Relaxed point defects in CsErS2 (R-3m)

Each is one defect in a periodic cell, named by the atoms that it adds and removes. Nearby atoms may have rearranged, and its site needn't be the most stable one. Unless it was free, the lattice is the bulk crystal's, which may come from another functional.

S in place of one Er atom (Cs12Er11S25, charge -4, atomic moments summing to 0.6 μB), loosely relaxed in r2SCAN:
48
Lattice="-8.0806 2.3327 -8.0474 -2.0202 -8.1643 -8.0474 -10.1008 1.1663 8.0474" pbc="T T T"
Er -10.061 -3.444 -12.078
S -8.084 -2.313 -10.653
S -10.118 -5.794 -10.582
S -6.117 -5.796 -10.639
S -12.022 -2.269 -10.6
Cs -16.15 -4.629 -8.101
Cs -10.01 -1.025 -8.068
Cs -8.157 -4.662 -7.97
Cs -4.17 -4.682 -8.026
Cs -12.095 -4.596 -7.977
Cs -6.181 -1.486 -7.848
S -7.51 -7.024 -5.796
S -10.063 -3.236 -5.57
S -3.921 -6.983 -5.451
S -18.179 -3.484 -5.509
S -14.162 -3.434 -5.528
S -6.036 -3.489 -5.36
S -12.109 0.063 -5.431
S -8.081 0.061 -5.439
Er -14.106 -5.772 -4.104
Er -6.077 -5.817 -3.997
Er -8.137 -2.375 -3.955
Er -16.181 -2.282 -4.036
Er -12.09 -2.346 -4.039
Er -3.995 -2.291 -4.023
Er -10.118 1.199 -4.017
Er -6.086 1.197 -4.001
Er -14.28 1.405 -4.048
S -14.174 -1.151 -2.709
S -1.949 -1.106 -2.645
S -12.362 -4.516 -2.512
S -10.099 -1.104 -2.499
S -6.032 -1.092 -2.541
S -12.115 2.373 -2.541
S -7.849 -4.525 -2.442
S -16.131 1.749 -2.037
Cs -12.023 -6.907 -0.109
Cs -10.121 -3.504 -0.107
Cs -12.436 -0.097 -0.149
Cs -3.803 -0.068 -0.111
Cs -5.938 -3.371 0.036
Cs -8.084 0.168 0.248
S -10.659 1.107 2.189
S -8.096 -2.372 2.494
S -12.142 -2.329 2.549
S -14.272 1.185 2.573
S -8.081 0.918 3.95
Er -9.937 -0.929 3.967

S in place of one Er atom (Cs12Er11S25, charge +2, atomic moments summing to 0.6 μB), loosely relaxed in r2SCAN:
48
Lattice="-8.0806 2.3327 -8.0474 -2.0202 -8.1643 -8.0474 -10.1008 1.1663 8.0474" pbc="T T T"
Er -10.123 -3.549 -12.09
S -10.102 -5.841 -10.636
S -6.086 -5.831 -10.603
S -8.079 -2.357 -10.602
S -12.083 -2.319 -10.615
Cs -12.119 -4.664 -8.064
Cs -14.139 -1.174 -8.054
Cs -10.105 -1.145 -8.063
Cs -2.048 -8.12 -8.019
Cs -8.097 -4.668 -8.049
Cs -4.059 -4.654 -8.023
Cs -16.159 -4.622 -8.033
Cs -6.06 -1.155 -7.965
S -4.108 -6.994 -5.464
S -18.193 -3.511 -5.474
S -14.135 -3.52 -5.462
S -6.06 -3.509 -5.465
S -12.121 -0.016 -5.501
S -8.09 -0.008 -5.486
S -10.092 -3.413 -5.439
S -8.395 -6.996 -5.338
S -10.084 -6.504 -4.159
Er -16.173 -2.362 -4.043
Er -12.118 -2.382 -3.978
Er -8.054 -2.335 -3.974
Er -4.032 -2.309 -4.036
Er -14.049 0.978 -4.035
Er -10.104 1.157 -4.026
Er -6.066 1.15 -4.047
Er -14.191 -5.761 -3.929
Er -6.013 -5.748 -3.914
S -12.21 -4.629 -2.558
S -8.021 -4.635 -2.586
S -10.112 -1.157 -2.57
S -1.967 -1.176 -2.608
S -6.008 -1.148 -2.581
S -12.169 2.322 -2.608
S -14.183 -1.159 -2.537
Cs -10.098 -3.546 -0.063
Cs -8.069 -0.079 -0.128
Cs -4.035 -0.011 -0.055
Cs -12.085 -0.003 -0.045
S -12.123 -2.345 2.541
S -8.082 -2.34 2.6
S -14.073 1.178 2.559
S -9.779 1.165 2.716
Er -10.193 -1.36 4.005
S -8.088 0.121 5.326

Cs in place of one S atom (Cs13Er12S23, charge +3), relaxed in r2SCAN:
48
Lattice="-8.0806 2.3327 -8.0474 -2.0202 -8.1643 -8.0474 -10.1008 1.1663 8.0474" pbc="T T T"
Cs -10.102 -5.832 -16.075
S -12.013 -4.724 -13.397
Er -10.085 -3.099 -12.379
S -6.188 -5.893 -10.62
S -12.011 -2.391 -10.636
S -8.2 -2.409 -10.621
Cs -10.124 -5.842 -10.451
Cs -4.071 -4.686 -8.057
Cs -16.16 -4.648 -8.079
Cs -10.076 -1.158 -8.055
Cs -6.093 -1.181 -8.057
Cs -7.927 -4.574 -7.747
Cs -12.288 -4.549 -7.75
S -12.347 -0.129 -5.587
S -8.055 -7.015 -5.421
S -18.279 -3.555 -5.362
S -14.206 -3.516 -5.387
S -10.104 -3.468 -5.421
S -6.013 -3.472 -5.391
S -8.076 0.123 -5.348
Er -10.468 0.954 -4.344
Er -5.707 0.982 -4.33
Er -14.07 -5.837 -3.955
Er -10.06 -5.808 -3.984
Er -6.027 -5.844 -3.991
Er -16.209 -2.359 -3.959
Er -12.186 -2.394 -3.966
Er -8.076 -2.298 -3.991
Er -4.026 -2.324 -3.959
Er -14.228 1.141 -3.967
S -8.045 -4.644 -2.572
S -10.089 -1.051 -2.614
S -6.057 -1.042 -2.59
S -12.016 2.286 -2.616
S -12.109 -4.663 -2.526
S -14.177 -1.187 -2.537
S -2.015 -1.163 -2.541
S -16.154 2.343 -2.526
Cs -6.104 -3.523 -0.067
Cs -12.07 0.031 -0.109
Cs -10.084 -3.506 -0.032
Cs -4.022 0.021 -0.007
Cs -8.067 -0.2 0.297
S -12.107 -2.106 2.464
S -13.939 1.065 2.465
S -10.07 1.185 2.628
S -8.127 -2.381 2.659
Er -10.07 -1.101 4.091

Cs in place of one Er atom (Cs13Er11S24, charge -1, atomic moments summing to 0.6 μB), loosely relaxed in r2SCAN:
48
Lattice="-8.0806 2.3327 -8.0474 -2.0202 -8.1643 -8.0474 -10.1008 1.1663 8.0474" pbc="T T T"
Er -10.076 -3.524 -12.075
S -10.103 -5.832 -10.582
S -6.106 -5.82 -10.64
S -8.086 -2.382 -10.632
S -12.032 -2.329 -10.614
Cs -16.165 -4.666 -8.094
Cs -10.042 -1.041 -8.128
Cs -12.114 -4.668 -8.007
Cs -8.12 -4.691 -8.016
Cs -4.172 -4.653 -7.975
Cs -6.115 -1.294 -7.972
Cs -13.98 -1.077 -7.987
S -7.726 -7.176 -5.595
S -10.074 -3.103 -5.593
S -3.987 -7.014 -5.458
S -18.177 -3.504 -5.524
S -14.156 -3.484 -5.52
S -8.071 0.05 -5.465
S -6.067 -3.512 -5.429
S -12.076 0.022 -5.442
Er -14.198 -5.835 -4.087
Er -16.188 -2.349 -4.059
Cs -10.098 -5.833 -4.027
Er -6.001 -5.833 -3.967
Er -12.138 -2.303 -4.028
Er -8.043 -2.28 -3.972
Er -4.039 -2.333 -4.027
Er -14.117 1.136 -4.024
Er -10.077 1.177 -3.993
Er -6.076 1.19 -4.027
S -14.185 -1.192 -2.616
S -2.009 -1.158 -2.624
S -6.009 -1.097 -2.561
S -12.472 -4.491 -2.461
S -10.102 -1.153 -2.535
S -16.184 1.932 -2.462
S -12.102 2.318 -2.529
S -7.737 -4.466 -2.412
Cs -12.276 -0.092 -0.069
Cs -3.905 -0.015 -0.08
Cs -12.077 -6.975 -0.039
Cs -10.1 -3.507 -0.041
Cs -8.079 0.006 0.037
S -10.441 0.965 2.406
S -8.071 -2.349 2.532
S -12.171 -2.403 2.554
S -14.224 1.158 2.557
Er -10.135 -1.223 3.966

Er in place of one S atom (Cs12Er13S23, charge +1, atomic moments summing to 1.2 μB), relaxed in r2SCAN:
48
Lattice="-8.0806 2.3327 -8.0474 -2.0202 -8.1643 -8.0474 -10.1008 1.1663 8.0474" pbc="T T T"
Er -10.11 -3.384 -12.791
S -11.954 -2.505 -10.726
S -8.237 -2.499 -10.711
S -6.146 -5.83 -10.596
Er -10.099 -4.291 -10.03
Cs -16.15 -4.71 -8.085
Cs -14.092 -1.207 -8.05
Cs -6.093 -1.206 -8.031
Cs -10.083 -1.095 -7.938
Cs -12.335 -4.706 -7.721
Cs -7.848 -4.692 -7.729
S -4.123 -7.061 -5.641
S -18.109 -3.564 -5.603
S -12.138 -0.028 -5.457
S -8.094 -7.042 -5.421
S -14.164 -3.506 -5.394
S -10.091 -3.525 -5.428
S -6.003 -3.516 -5.39
S -8.07 -0.004 -5.428
Er -10.137 1.13 -4.094
Er -6.033 1.119 -4.06
Er -10.093 -5.85 -3.983
Er -6.05 -5.898 -4.03
Er -14.167 -5.844 -3.961
Er -16.174 -2.37 -4.025
Er -12.109 -2.345 -3.981
Er -8.068 -2.35 -3.986
Er -4.034 -2.294 -4.022
Er -14.15 1.135 -4.003
S -8.033 -4.7 -2.566
S -14.162 -1.179 -2.564
S -6.054 -1.184 -2.569
S -2.025 -1.213 -2.56
S -10.084 -1.141 -2.585
S -16.161 2.279 -2.554
S -12.033 2.338 -2.577
S -12.128 -4.68 -2.547
Cs -14.155 -3.479 -0.081
Cs -10.033 -3.467 -0.076
Cs -12.11 0.08 -0.073
Cs -18.182 3.436 -0.054
Cs -8.103 -0.038 0.031
Cs -4.127 -0.047 -0.031
S -12.121 -2.111 2.417
S -8.085 -2.365 2.615
S -14.137 1.168 2.579
S -10.114 1.153 2.652
Er -10.097 -1.153 4.017

Er in place of one S atom (Cs12Er13S23, charge +3), loosely relaxed in r2SCAN:
48
Lattice="-8.0806 2.3327 -8.0474 -2.0202 -8.1643 -8.0474 -10.1008 1.1663 8.0474" pbc="T T T"
Er -10.108 -3.356 -12.878
S -11.904 -2.527 -10.683
S -8.295 -2.519 -10.682
S -6.205 -5.844 -10.605
Er -10.093 -4.189 -10.036
Cs -16.175 -4.697 -8.111
Cs -14.125 -1.198 -8.047
Cs -6.097 -1.22 -8.037
Cs -10.079 -1.103 -7.913
Cs -12.438 -4.71 -7.679
Cs -7.772 -4.726 -7.644
S -4.095 -7.067 -5.594
S -18.142 -3.56 -5.592
S -12.187 -0.06 -5.478
S -8.083 -7.055 -5.4
S -14.187 -3.514 -5.366
S -10.092 -3.527 -5.444
S -5.965 -3.512 -5.357
S -8.07 0.031 -5.412
Er -10.243 1.059 -4.174
Er -5.935 1.071 -4.163
Er -6.072 -5.907 -4.016
Er -10.083 -5.839 -3.963
Er -16.174 -2.374 -4.032
Er -12.123 -2.371 -3.966
Er -8.06 -2.337 -3.984
Er -4.001 -2.285 -4.019
Er -14.192 1.116 -3.986
Er -14.131 -5.841 -3.931
S -8.02 -4.688 -2.569
S -14.19 -1.196 -2.567
S -10.079 -1.113 -2.6
S -6.034 -1.133 -2.597
S -16.171 2.276 -2.553
S -11.991 2.321 -2.585
S -12.115 -4.677 -2.527
S -2.019 -1.211 -2.549
Cs -14.16 -3.48 -0.112
Cs -10.014 -3.448 -0.115
Cs -12.121 0.048 -0.103
Cs -18.171 3.423 -0.074
Cs -4.085 -0.049 -0.042
Cs -8.088 -0.006 0.09
S -12.104 -2.103 2.412
S -8.119 -2.365 2.62
S -14.087 1.156 2.557
S -10.105 1.169 2.654
Er -10.099 -1.106 4.015

Er in place of one S atom (Cs12Er13S23, charge +5), loosely relaxed in r2SCAN:
48
Lattice="-8.0806 2.3327 -8.0474 -2.0202 -8.1643 -8.0474 -10.1008 1.1663 8.0474" pbc="T T T"
S -11.748 -4.833 -13.146
Er -9.73 -3.056 -12.537
Er -11.681 -4.831 -10.651
S -12.016 -2.413 -10.654
S -6.131 -5.877 -10.592
S -8.163 -2.413 -10.622
Cs -16.111 -4.654 -8.058
Cs -10.042 -1.186 -8.064
Cs -8.031 -4.647 -7.92
Cs -12.188 -4.577 -7.495
S -12.318 -0.182 -5.6
S -18.11 -3.543 -5.479
S -5.991 -3.489 -5.461
S -8.046 -7.045 -5.449
S -14.159 -3.533 -5.358
S -10.063 -3.475 -5.374
S -8.017 0.029 -5.423
Er -10.327 0.695 -4.423
Er -5.792 1.055 -4.2
Er -6.267 -5.701 -4.121
Er -14.266 1.068 -4.057
Er -10.089 -5.829 -3.957
Er -8.022 -2.301 -3.998
Er -3.993 -2.231 -4.043
Er -14.092 -5.845 -3.904
Er -16.127 -2.369 -3.95
Er -12.166 -2.43 -3.921
S -8.038 -4.651 -2.579
S -10.064 -1.085 -2.592
S -6.003 -1.097 -2.597
S -11.907 2.341 -2.613
S -12.087 -4.692 -2.5
S -14.131 -1.158 -2.539
S -2.013 -1.204 -2.539
S -16.089 2.321 -2.546
Cs -10.036 -3.473 -0.076
Cs -12.079 0.087 -0.074
Cs -14.129 -3.527 -0.023
Cs -6.117 -3.537 -0.043
Cs -16.147 -0.017 -0.017
Cs -3.99 -0.016 -0.024
Cs -18.131 3.464 -0.018
Cs -8.056 -0.077 0.129
S -12.061 -2.046 2.419
S -14.009 1.146 2.524
S -8.128 -2.371 2.624
S -10.061 1.185 2.654
Er -10.038 -1.056 4.092

Er in place of one S atom (Cs12Er13S23, charge -1, atomic moments summing to 1.3 μB), relaxed in r2SCAN:
48
Lattice="-8.0806 2.3327 -8.0474 -2.0202 -8.1643 -8.0474 -10.1008 1.1663 8.0474" pbc="T T T"
S -11.947 -4.771 -13.322
Er -9.867 -3.228 -12.325
S -12.013 -2.414 -10.693
S -8.021 -2.259 -10.657
S -6.101 -5.839 -10.606
Er -11.423 -5.112 -10.449
Cs -16.135 -4.706 -8.07
Cs -10.07 -1.287 -8.116
Cs -4.017 -4.718 -8.04
Cs -8.022 -4.624 -8.047
Cs -12.339 -4.442 -7.606
S -12.241 -0.17 -5.628
S -8.013 -0.127 -5.561
S -8.063 -7.026 -5.509
S -18.077 -3.487 -5.523
S -6.005 -3.529 -5.487
S -14.201 -3.508 -5.357
S -10.077 -3.522 -5.446
Er -10.189 0.813 -4.333
Er -6.067 -5.849 -4.074
Er -8.014 -2.39 -4.054
Er -14.104 1.137 -4.055
Er -14.172 -5.86 -3.96
Er -10.06 -5.847 -4.027
Er -12.14 -2.412 -3.973
Er -16.126 -2.296 -3.997
Er -4.023 -2.337 -4.034
Er -6.062 1.161 -4.049
S -12.016 2.275 -2.685
S -8.017 -4.717 -2.585
S -10.069 -1.241 -2.627
S -6.032 -1.169 -2.57
S -1.996 -1.188 -2.561
S -16.102 2.321 -2.566
S -12.093 -4.71 -2.528
S -14.092 -1.168 -2.53
Cs -6.119 -3.514 -0.059
Cs -12.006 0.099 -0.085
Cs -10.047 -3.479 -0.043
Cs -16.076 -0.039 -0.014
Cs -8.075 0.004 -0.042
Cs -4.02 -0.018 -0.004
Cs -18.145 3.446 0.004
S -12.078 -2.168 2.422
S -8.055 -2.32 2.56
S -14.139 1.179 2.573
S -10.092 1.204 2.604
Er -10.032 -1.102 4.006

Er in place of one S atom (Cs12Er13S23, charge -3), loosely relaxed in r2SCAN:
48
Lattice="-8.0806 2.3327 -8.0474 -2.0202 -8.1643 -8.0474 -10.1008 1.1663 8.0474" pbc="T T T"
S -11.965 -4.787 -13.312
Er -9.906 -3.214 -12.342
S -12.007 -2.404 -10.722
S -6.095 -5.861 -10.582
S -8.044 -2.268 -10.643
Er -11.422 -5.061 -10.442
Cs -16.135 -4.697 -8.069
Cs -10.089 -1.291 -8.125
Cs -4.002 -4.716 -8.03
Cs -8.017 -4.625 -8.028
Cs -8.045 2.28 -8.037
Cs -12.352 -4.452 -7.594
S -12.219 -0.162 -5.619
S -8.018 -0.131 -5.588
S -8.068 -7.015 -5.529
S -18.092 -3.503 -5.515
S -10.077 -3.535 -5.454
S -6.02 -3.52 -5.517
S -14.218 -3.505 -5.361
Er -10.172 0.815 -4.312
Er -6.077 -5.822 -4.091
Er -14.096 1.148 -4.06
Er -14.156 -5.87 -3.96
Er -10.058 -5.858 -4.024
Er -12.136 -2.415 -3.972
Er -8.018 -2.389 -4.046
Er -4.006 -2.363 -4.048
Er -16.15 -2.302 -3.991
Er -6.056 1.147 -4.038
S -11.985 2.288 -2.678
S -8.024 -4.713 -2.57
S -10.07 -1.232 -2.602
S -6.029 -1.173 -2.58
S -16.096 2.317 -2.561
S -12.087 -4.708 -2.522
S -14.096 -1.158 -2.54
S -1.991 -1.183 -2.538
Cs -6.088 -3.528 -0.079
Cs -12.014 0.113 -0.067
Cs -10.045 -3.491 -0.034
Cs -16.067 -0.03 -0.009
Cs -8.069 -0.01 -0.043
Cs -4.027 -0.034 -0.011
S -12.062 -2.157 2.409
S -8.051 -2.334 2.546
S -14.151 1.198 2.573
S -10.084 1.195 2.581
Er -10.041 -1.102 4.004

Er in place of one S atom (Cs12Er13S23, charge +2, atomic moments summing to 0.6 μB), loosely relaxed in r2SCAN:
48
Lattice="-8.0806 2.3327 -8.0474 -2.0202 -8.1643 -8.0474 -10.1008 1.1663 8.0474" pbc="T T T"
Er -10.123 -3.366 -12.861
S -11.934 -2.504 -10.709
S -8.246 -2.489 -10.691
S -6.17 -5.83 -10.598
Er -10.079 -4.231 -10.058
Cs -16.176 -4.706 -8.09
Cs -14.108 -1.194 -8.044
Cs -6.103 -1.219 -8.033
Cs -10.092 -1.117 -7.932
Cs -12.405 -4.714 -7.711
Cs -7.779 -4.75 -7.688
S -4.115 -7.072 -5.609
S -18.132 -3.563 -5.577
S -12.144 -0.041 -5.463
S -8.084 -7.052 -5.412
S -14.174 -3.511 -5.385
S -10.092 -3.531 -5.447
S -5.985 -3.514 -5.375
S -8.074 0.005 -5.425
Er -10.173 1.09 -4.11
Er -6.004 1.093 -4.087
Er -6.064 -5.9 -4.017
Er -10.088 -5.847 -3.976
Er -16.168 -2.366 -4.029
Er -12.113 -2.357 -3.979
Er -8.066 -2.35 -3.988
Er -4.022 -2.284 -4.016
Er -14.162 1.124 -4
Er -14.158 -5.842 -3.948
S -8.026 -4.695 -2.565
S -14.175 -1.186 -2.567
S -6.052 -1.171 -2.571
S -2.022 -1.212 -2.553
S -10.081 -1.141 -2.583
S -16.163 2.277 -2.559
S -12.024 2.328 -2.583
S -12.12 -4.68 -2.54
Cs -14.152 -3.476 -0.098
Cs -10.016 -3.454 -0.089
Cs -12.13 0.064 -0.086
Cs -18.176 3.415 -0.065
Cs -4.093 -0.061 -0.034
Cs -8.085 0.03 0.038
S -12.116 -2.092 2.42
S -8.1 -2.358 2.608
S -14.128 1.167 2.579
S -10.11 1.165 2.651
Er -10.096 -1.13 4.014

Er in place of one S atom (Cs12Er13S23, charge +4, atomic moments summing to 0.5 μB), loosely relaxed in r2SCAN:
48
Lattice="-8.0806 2.3327 -8.0474 -2.0202 -8.1643 -8.0474 -10.1008 1.1663 8.0474" pbc="T T T"
S -11.836 -4.804 -13.181
Er -9.736 -3.104 -12.426
Er -11.759 -4.847 -10.655
S -6.096 -5.851 -10.59
S -12.003 -2.377 -10.644
S -8.074 -2.311 -10.631
Cs -10.024 -1.2 -8.072
Cs -16.115 -4.661 -8.044
Cs -8.086 -4.662 -8.022
Cs -12.168 -4.587 -7.516
S -12.263 -0.17 -5.581
S -8.059 -7.037 -5.481
S -18.109 -3.523 -5.475
S -5.995 -3.493 -5.467
S -14.157 -3.527 -5.363
S -10.061 -3.494 -5.389
S -8.009 -0.013 -5.446
Er -10.265 0.695 -4.367
Er -6.263 -5.722 -4.149
Er -14.235 1.093 -4.058
Er -5.884 1.108 -4.103
Er -10.084 -5.835 -3.97
Er -16.115 -2.34 -3.966
Er -8.027 -2.332 -4.004
Er -3.994 -2.226 -4.036
Er -14.109 -5.85 -3.917
Er -12.151 -2.44 -3.923
S -8.03 -4.67 -2.577
S -10.075 -1.159 -2.588
S -6.007 -1.13 -2.593
S -16.086 2.33 -2.55
S -11.994 2.285 -2.608
S -12.087 -4.707 -2.507
S -14.112 -1.155 -2.549
S -2.002 -1.196 -2.541
Cs -10.026 -3.483 -0.056
Cs -14.123 -3.526 -0.014
Cs -6.108 -3.528 -0.032
Cs -16.114 -0.01 -0.01
Cs -8.065 0.002 0.035
Cs -3.99 -0.009 -0.017
Cs -12.07 0.063 -0.035
Cs -18.125 3.464 -0.004
S -12.056 -2.114 2.452
S -8.09 -2.343 2.595
S -14.077 1.184 2.569
S -10.064 1.196 2.641
Er -10.02 -1.058 4.068

Er in place of one Cs atom (Cs11Er13S24, charge +2), relaxed in r2SCAN:
48
Lattice="-8.0806 2.3327 -8.0474 -2.0202 -8.1643 -8.0474 -10.1008 1.1663 8.0474" pbc="T T T"
Er -10.106 -3.523 -12.101
S -10.093 -5.827 -10.639
S -6.064 -5.838 -10.633
S -12.12 -2.338 -10.621
S -8.086 -2.332 -10.632
Cs -12.112 -4.679 -8.053
Cs -8.094 -4.673 -8.068
Cs -16.082 -4.658 -7.977
Cs -4.076 -4.626 -7.975
Cs -10.124 -1.236 -7.994
Cs -6.043 -1.215 -7.974
S -4.015 -7.016 -5.548
S -18.201 -3.512 -5.543
S -6.087 -3.516 -5.45
S -12.132 -0.009 -5.456
S -8.084 0.029 -5.55
S -8.105 -7.037 -5.415
S -14.093 -3.496 -5.41
S -10.146 -3.5 -5.414
Er -14.209 -5.795 -4.089
Er -10.03 -5.791 -4.093
Er -10.05 1.195 -4.054
Er -6.084 1.172 -4.054
Er -6.041 -5.864 -4.005
Er -4.163 -2.403 -4.028
Er -16.184 -2.347 -4.006
Er -8.096 -2.297 -4.008
Er -12.119 -2.241 -4.008
Er -14.055 1.121 -4.01
S -8.09 -4.669 -2.585
S -14.138 -1.163 -2.553
S -10.105 -1.155 -2.575
S -6.063 -1.163 -2.572
S -12.111 2.321 -2.574
S -12.112 -4.826 -2.374
S -1.861 -1.073 -2.363
S -16.298 2.421 -2.375
Cs -6.075 -3.508 -0.01
Cs -12.1 0.011 0.011
Cs -8.088 0.013 -0.005
Cs -10.056 -3.433 0.071
Cs -4.111 0.017 0.055
S -12.148 -2.282 2.632
S -8.053 -2.292 2.64
S -14.109 1.119 2.633
S -10.101 1.165 2.642
Er -10.105 -1.244 3.959
Er -10.09 1.174 6.952

Er in place of one Cs atom (Cs11Er13S24, charge +1, atomic moments summing to 0.5 μB), relaxed in r2SCAN:
48
Lattice="-8.0806 2.3327 -8.0474 -2.0202 -8.1643 -8.0474 -10.1008 1.1663 8.0474" pbc="T T T"
Er -10.095 -3.533 -12.043
S -6.014 -5.858 -10.607
S -10.099 -5.827 -10.556
S -12.107 -2.311 -10.582
S -8.077 -2.278 -10.603
Cs -8.049 -4.643 -8.06
Cs -14.151 -1.179 -8.053
Cs -16.268 -4.654 -7.964
Cs -4.026 -4.732 -7.952
Cs -12.134 -4.642 -8.042
Cs -10.043 -1.091 -7.961
Cs -6.119 -1.102 -7.945
S -8.056 -7.028 -5.463
S -10.116 -3.461 -5.457
S -4.044 -6.997 -5.379
S -18.17 -3.498 -5.388
S -14.13 -3.468 -5.442
S -6.076 -3.508 -5.431
S -12.116 0 -5.437
S -8.084 -0.009 -5.376
Er -14.231 -5.784 -4.166
Er -9.999 -5.773 -4.174
Er -6.042 -5.853 -3.962
Er -4.128 -2.385 -4.013
Er -16.189 -2.348 -3.962
Er -12.117 -2.254 -4.005
Er -8.087 -2.304 -3.959
Er -14.067 1.132 -4.01
Er -10.061 1.186 -3.983
Er -6.093 1.183 -3.992
S -8.119 -4.687 -2.563
S -1.964 -1.138 -2.551
S -16.212 2.368 -2.565
S -12.112 -4.725 -2.55
S -14.136 -1.158 -2.541
S -10.125 -1.191 -2.518
S -6.031 -1.17 -2.528
S -12.151 2.323 -2.521
Cs -12.137 -0.006 0.008
Cs -8.066 -0.021 0.004
Cs -10.138 -3.593 0.087
Cs -3.948 0.01 0.083
S -12.161 -2.331 2.604
S -8.043 -2.339 2.602
S -14.157 1.135 2.611
S -10.099 1.168 2.576
Er -10.105 -1.275 3.877
Er -10.099 1.162 6.607
